Relaxed structures: Rh(001) on TiO2(110) (rutile structure)

The metal film is strained to fit the substrate, and the learned potential PET-MAD placed it. DFT then relaxed the substrate's upper half and the film's two nearest planes, with the rest of the film rigid.

The substrate's slab alone (48 O and 24 Ti atoms), relaxed in r2SCAN+rVV10:
72
Lattice="0 -5.9037 0 12.9636 -2.9518 0 0 0 27.5477" pbc="T T F"
O 3.243 -5.894 5.5
O 9.724 -5.894 5.5
O 3.243 -2.942 5.5
O 9.724 -2.942 5.5
O 7.685 -7.372 6.556
Ti 9.725 -7.364 6.579
O 11.765 -7.371 6.554
O 1.203 -4.42 6.556
Ti 3.243 -4.412 6.579
O 5.283 -4.42 6.554
O 7.685 -4.42 6.556
Ti 9.725 -4.412 6.579
O 11.765 -4.42 6.554
O 1.203 -1.468 6.556
Ti 3.243 -1.46 6.579
O 5.283 -1.468 6.554
Ti 0.002 -5.902 6.844
Ti 6.484 -5.902 6.844
Ti 0.002 -2.95 6.844
Ti 6.484 -2.95 6.844
O 3.243 -5.902 8.021
O 9.724 -5.902 8.021
O 3.243 -2.95 8.021
O 9.724 -2.95 8.021
O 0 -5.902 8.69
O 6.482 -5.902 8.69
O 0 -2.95 8.69
O 6.482 -2.95 8.69
O 8.454 -7.38 9.963
O 10.991 -7.38 9.963
Ti 3.241 -5.904 9.963
Ti 9.723 -5.904 9.963
Ti 0 -4.428 9.963
O 1.972 -4.428 9.963
O 4.509 -4.428 9.963
Ti 6.482 -4.428 9.963
O 8.454 -4.428 9.963
O 10.991 -4.428 9.963
Ti 3.241 -2.952 9.963
Ti 9.723 -2.952 9.963
Ti 0 -1.476 9.963
O 1.972 -1.476 9.963
O 4.509 -1.476 9.963
Ti 6.482 -1.476 9.963
O 0 -5.902 11.236
O 6.482 -5.902 11.236
O 0 -2.95 11.236
O 6.482 -2.95 11.236
O 3.242 -5.909 11.905
O 9.724 -5.909 11.905
O 3.242 -2.957 11.905
O 9.724 -2.957 11.905
Ti 0.001 -5.9 13.083
Ti 6.483 -5.9 13.083
Ti 0.001 -2.948 13.083
Ti 6.483 -2.948 13.083
Ti 9.724 -7.361 13.347
Ti 3.242 -4.409 13.347
Ti 9.724 -4.409 13.347
Ti 3.242 -1.457 13.347
O 7.684 -7.376 13.37
O 11.763 -7.376 13.371
O 1.203 -4.425 13.37
O 5.282 -4.425 13.371
O 7.684 -4.425 13.37
O 11.763 -4.425 13.371
O 1.203 -1.473 13.37
O 5.282 -1.473 13.371
O 3.242 -5.897 14.428
O 9.724 -5.897 14.428
O 3.242 -2.945 14.428
O 9.724 -2.945 14.428

The strained film alone (44 Rh atoms), relaxed in r2SCAN+rVV10:
44
Lattice="0 -5.9037 0 12.9636 -2.9518 0 0 0 27.5477" pbc="T T F"
Rh 10.35 -7.225 16.373
Rh 12.707 -6.152 16.373
Rh 6.815 -5.883 16.373
Rh 0.922 -5.615 16.373
Rh 9.172 -4.81 16.373
Rh 3.279 -4.542 16.373
Rh 11.529 -3.736 16.373
Rh 5.636 -3.468 16.373
Rh 7.993 -2.395 16.373
Rh 2.101 -2.126 16.373
Rh 4.458 -1.053 16.373
Rh 12.114 -7.896 18.242
Rh 8.579 -6.554 18.242
Rh 2.686 -6.286 18.242
Rh 10.936 -5.481 18.242
Rh 5.043 -5.213 18.242
Rh 7.4 -4.139 18.242
Rh 1.507 -3.871 18.242
Rh 9.757 -3.066 18.242
Rh 3.865 -2.798 18.242
Rh 6.222 -1.724 18.242
Rh 0.329 -1.456 18.242
Rh 10.345 -7.225 20.165
Rh 12.702 -6.152 20.165
Rh 6.81 -5.883 20.165
Rh 0.917 -5.615 20.165
Rh 9.167 -4.81 20.165
Rh 3.274 -4.542 20.165
Rh 11.524 -3.737 20.165
Rh 5.631 -3.468 20.165
Rh 7.988 -2.395 20.165
Rh 2.096 -2.126 20.165
Rh 4.453 -1.053 20.165
Rh 12.113 -7.896 22.059
Rh 8.577 -6.554 22.059
Rh 2.685 -6.286 22.059
Rh 10.934 -5.481 22.059
Rh 5.042 -5.212 22.059
Rh 7.399 -4.139 22.059
Rh 1.506 -3.871 22.059
Rh 9.756 -3.066 22.059
Rh 3.863 -2.797 22.059
Rh 6.22 -1.724 22.059
Rh 0.328 -1.456 22.059
